Relaxed surfaces of Hf2Ge (I4/mcm)

Miller indices refer to the conventional cell with roughly a = 6.6 Å, c = 5.3 Å. A slab's termination, or an adsorbate's site, needn't be the most stable one. Unless it was free, the lattice is the bulk crystal's, which may come from another functional.

A (110) slab (4 Ge and 8 Hf atoms), relaxed in r2SCAN with the first 6 atoms held:
12
Lattice="5.278 0 0 2.639 4.6713 0 0 0 22.8928" pbc="T T F"
Hf 5.278 0.903 6.354
Hf 5.278 3.768 6.354
Hf 2.639 2.336 7.525
Ge 1.32 0 8.586
Ge 3.959 0 8.586
Hf 5.278 2.336 9.472
Hf 2.639 0.878 10.949
Hf 2.639 3.794 10.949
Hf 5.278 2.336 12.356
Ge 1.32 0 13.354
Ge 3.959 0 13.354
Hf 2.639 2.336 13.85

A (110) slab (4 Ge and 8 Hf atoms), relaxed in r2SCAN with the first 6 atoms held:
12
Lattice="5.278 0 0 2.639 4.6713 0 0 0 22.8928" pbc="T T F"
Hf 2.639 2.336 6.563
Ge 1.32 0 7.062
Ge 3.959 0 7.062
Hf 5.278 2.336 8.049
Hf 2.639 0.886 9.472
Hf 2.639 3.785 9.472
Hf 5.278 2.336 11.003
Ge 1.32 0 11.788
Ge 3.959 0 11.788
Hf 2.639 2.336 12.873
Hf 5.278 0.903 14.033
Hf 5.278 3.768 14.033

A (110) slab with O added as an adsorbate (12 Ge, 24 Hf and 1 O atoms), relaxed in r2SCAN with the first 18 atoms held:
37
Lattice="7.917 4.6713 0 -7.917 4.6713 0 0 0 22.8928" pbc="T T F"
Hf -2.639 2.336 6.563
Hf 2.639 2.336 6.563
Hf 0 7.007 6.563
Ge -6.598 4.671 7.062
Ge -3.959 4.671 7.062
Ge -1.32 4.671 7.062
Ge 1.32 4.671 7.062
Ge 3.959 4.671 7.062
Ge 6.598 4.671 7.062
Hf 0 2.336 8.049
Hf -2.639 7.007 8.049
Hf 2.639 7.007 8.049
Hf -2.639 3.785 9.472
Hf 2.639 3.785 9.472
Hf -5.278 5.557 9.472
Hf 0 5.557 9.472
Hf 5.278 5.557 9.472
Hf 0 8.457 9.472
Hf -0.013 2.336 10.986
Hf -2.653 7.007 11.001
Hf 2.65 7.007 11.005
Ge -6.588 4.684 11.808
Ge -3.962 4.683 11.787
Ge -1.327 4.688 11.784
Ge 1.329 4.659 11.808
Ge 3.955 4.659 11.787
Ge 6.59 4.655 11.784
Hf -2.621 2.336 12.855
Hf -0.002 7.007 12.92
Hf 2.65 2.336 13.052
Hf -5.209 3.733 14.032
Hf 5.245 3.758 14.038
Hf -2.672 5.584 14.038
Hf 2.708 5.61 14.032
Hf -0.008 0.789 14.051
Hf -0.008 3.883 14.051
O 1.081 2.336 14.677

A (110) slab with O added as an adsorbate (12 Ge, 24 Hf and 1 O atoms), relaxed in r2SCAN with the first 18 atoms held:
37
Lattice="7.917 4.6713 0 -7.917 4.6713 0 0 0 22.8928" pbc="T T F"
Hf -2.639 2.336 6.563
Hf 2.639 2.336 6.563
Hf 0 7.007 6.563
Ge -6.598 4.671 7.062
Ge -3.959 4.671 7.062
Ge -1.32 4.671 7.062
Ge 1.32 4.671 7.062
Ge 3.959 4.671 7.062
Ge 6.598 4.671 7.062
Hf 0 2.336 8.049
Hf -2.639 7.007 8.049
Hf 2.639 7.007 8.049
Hf -2.639 3.785 9.472
Hf 2.639 3.785 9.472
Hf -5.278 5.557 9.472
Hf 0 5.557 9.472
Hf 5.278 5.557 9.472
Hf 0 8.457 9.472
Hf 0.002 2.335 10.99
Hf -2.639 7.007 11.016
Hf 2.637 7.007 10.99
Ge -6.598 4.671 11.773
Ge -3.953 4.659 11.806
Ge -1.325 4.659 11.806
Ge 1.32 4.671 11.773
Ge 3.964 4.683 11.806
Ge 6.592 4.683 11.806
Hf 2.614 2.335 12.783
Hf 0.025 7.007 12.783
Hf -2.639 2.336 12.93
Hf 0.052 0.913 14.03
Hf -5.331 3.758 14.03
Hf 0.053 3.758 14.03
Hf 2.587 5.584 14.03
Hf 5.278 3.808 14.151
Hf -2.639 5.533 14.151
O -2.639 7.006 15.427
